Relaxed surfaces of TiHf2O6 (Pbcn)

Miller indices refer to the conventional cell with roughly a = 14.4 Å, b = 5.7 Å, c = 5.1 Å. A slab's termination, or an adsorbate's site, needn't be the most stable one. Unless it was free, the lattice is the bulk crystal's, which may come from another functional.

A (311) slab (48 Hf, 144 O and 24 Ti atoms), relaxed in r2SCAN with the first 74 atoms held:
216
Lattice="7.5694 0 0 2.7234 18.3361 0 0 0 32.5845" pbc="T T F"
O 3.182 3.142 13.217
O 2.972 6.151 13.434
O 6.307 12.206 13.662
O 9.705 18.268 13.705
O 4.211 8.657 13.844
O 7.58 14.735 13.867
O 0.513 2.515 14.017
O 7.505 5.392 14.089
O 3.572 11.652 14.058
O 6.737 17.602 14.129
Hf 4.808 6.687 14.534
Ti 6.709 3.67 14.572
O 8.812 8.406 14.591
Hf 2.739 9.829 14.601
Ti 8.071 12.838 14.572
Hf 1.218 0.553 14.738
O 5.347 2.265 14.65
Hf 6.011 15.747 14.671
O 4.544 14.28 14.76
Hf 1.505 6.416 14.879
Hf 7.005 9.558 14.947
O 8.473 11.025 14.858
Ti 3.584 3.299 15.045
O 4.946 4.705 14.967
Ti 4.946 12.467 15.045
Hf 2.708 15.477 15.017
O 4.204 16.899 15.026
Hf 5.485 0.283 15.084
O 2.788 1.577 15.529
O 6.28 7.703 15.489
O 2.21 4.454 15.6
O 9.444 13.654 15.56
O 5.436 10.571 15.751
O 8.806 16.648 15.774
O 3.312 7.037 15.912
O 6.709 13.099 15.955
O 7.32 0.819 16.184
O 7.111 3.828 16.4
O 2.876 9.883 16.629
O 6.274 15.945 16.672
O 8.349 6.334 16.81
O 4.149 12.411 16.833
O 4.652 0.192 16.984
O 7.71 9.329 17.024
O 4.074 3.069 17.056
O 3.306 15.279 17.095
Ti 3.278 1.347 17.539
Hf 1.377 4.364 17.501
Ti 4.64 10.515 17.539
O 5.381 6.083 17.558
Hf 6.877 7.506 17.568
Hf 2.58 13.424 17.638
O 4.64 18.278 17.617
O 8.682 11.957 17.727
Hf 8.08 16.566 17.705
Hf 5.644 4.093 17.846
O 5.042 8.702 17.824
O 1.515 2.382 17.934
Hf 3.575 7.235 17.913
Ti 0.153 0.976 18.012
Ti 1.515 10.144 18.012
Hf 6.847 13.154 17.983
O 8.343 14.576 17.993
Hf 4.777 16.296 18.051
O 2.849 5.38 18.456
O 6.013 11.331 18.527
O 9.649 17.59 18.495
O 6.349 2.131 18.567
O 2.005 8.248 18.718
O 5.375 14.325 18.741
O 7.45 4.714 18.879
O 3.278 10.776 18.922
O 6.613 16.832 19.151
O 3.68 1.504 19.367
O 2.271 10.87 7.581
O 6.316 4.572 7.8
O 4.03 0.727 7.914
O 3.552 13.329 7.917
O 5.718 16.337 8.044
O 3.363 3.767 8.079
O 7.319 7.12 8.127
O 6.782 9.926 8.055
O 2.898 16.168 8.142
O 8.043 13.099 8.441
O 1.131 0.576 8.624
O 4.561 6.894 8.608
Hf 3.871 11.476 8.596
Ti 6.1 8.334 8.663
Hf 2.69 2.046 8.76
Hf 7.876 5.295 8.793
Hf 8.309 11.021 8.767
Hf 9.674 14.402 8.752
O 7.946 15.657 8.834
Ti 7.162 17.511 8.762
O 0.836 3.177 8.868
Hf 4.754 4.848 8.941
O 4.246 9.352 8.907
Hf 6.358 14.372 9.043
Ti 4.188 16.968 9.006
Hf 6.988 1.742 9.214
Ti 3.06 7.94 9.345
O 5.6 12.434 9.497
O 2.088 6.231 9.554
O 1.545 9.076 9.63
O 8.763 18.296 9.621
O 5.382 2.872 9.804
O 4.673 15.144 9.934
O 2.544 11.754 10.023
O 5.967 17.768 10.114
O 6.617 5.422 10.294
O 6.412 8.457 10.49
O 2.846 2.244 10.733
O 7.62 10.969 10.822
O 2.183 14.457 10.754
O 3.414 17.037 10.891
O 3.946 4.823 10.993
O 7.006 14.061 11.008
O 7.503 1.595 11.121
O 3.429 7.74 11.136
Hf 8.269 9.056 11.496
Hf 6.176 12.186 11.532
Ti 2.571 5.912 11.559
O 4.683 10.755 11.592
Ti 3.945 15.169 11.64
Hf 4.681 2.906 11.729
O 1.231 4.572 11.69
Hf 9.432 18.015 11.681
O 7.963 16.602 11.787
O 8.384 7.039 11.971
Hf 5.011 8.805 11.962
Hf 2.875 11.917 12.011
O 4.349 13.354 11.95
O 4.931 0.911 12.064
Ti 7.03 5.671 12.108
Ti 8.394 14.794 12.106
Hf 6.151 17.824 12.109
Hf 1.398 2.616 12.166
O 2.155 10.038 12.513
O 6.232 3.894 12.565
O 5.646 6.782 12.643
O 5.313 15.997 12.628
O 1.939 0.648 12.819
O 8.83 12.896 12.772
O 6.768 9.361 12.944
O 2.525 15.451 13.002
O 7.06 7.531 19.582
O 2.817 13.621 19.641
O 4.923 3.998 19.766
O 8.325 10.087 19.812
O 3.939 16.201 19.942
O 0.63 0.752 20.019
O 4.273 6.985 19.957
O 7.43 12.944 20.071
Hf 5.464 2.03 20.418
O 1.931 3.736 20.52
Hf 3.435 5.158 20.476
Ti 8.761 8.188 20.479
Ti 10.124 17.312 20.476
O 5.237 9.628 20.634
Hf 6.711 11.066 20.573
Hf 4.574 14.177 20.622
O 8.771 15.943 20.613
O 1.622 6.38 20.797
O 5.631 0.074 20.894
Hf 2.181 1.74 20.855
Hf 7.723 4.967 20.903
Ti 5.64 7.813 20.944
O 4.902 12.227 20.993
Ti 7.014 17.071 21.026
Hf 3.41 10.796 21.053
Hf 8.886 13.926 21.088
O 6.156 15.243 21.448
O 6.929 3.051 21.463
O 2.579 8.921 21.576
O 5.64 18.159 21.591
O 6.171 5.945 21.694
O 7.402 8.525 21.831
O 1.965 12.013 21.763
O 4.016 2.402 21.851
O 3.173 14.525 22.095
O 2.968 17.561 22.29
O 3.618 5.214 22.47
O 7.041 11.228 22.561
O 4.912 7.838 22.651
O 1.48 1.774 22.781
O 0.823 4.686 22.964
O 8.041 13.906 22.954
O 7.497 16.751 23.031
O 3.985 10.548 23.087
Ti 6.526 15.042 23.239
Hf 7.443 2.904 23.37
Hf 3.228 8.61 23.542
Ti 5.397 6.014 23.578
Hf 4.831 18.135 23.643
O 6.026 1.469 23.716
O 5.34 13.63 23.677
Hf 4.171 2.6 23.825
Ti 2.423 5.472 23.823
O 1.639 7.325 23.751
Hf 7.481 8.58 23.833
Hf 8.846 11.961 23.817
Hf 9.279 17.688 23.792
Ti 3.485 14.648 23.922
O 5.731 4.07 23.96
Hf 5.714 11.506 23.988
O 5.024 16.088 23.977
O 1.543 9.884 24.143
O 6.687 6.814 24.443
O 3.499 0.879 24.506
O 3.868 6.645 24.541
O 2.803 13.056 24.53
O 9.836 15.862 24.458
O 2.832 3.919 24.67
O 6.033 9.654 24.668
O 0.546 0.075 24.785
O 7.314 12.112 25.004
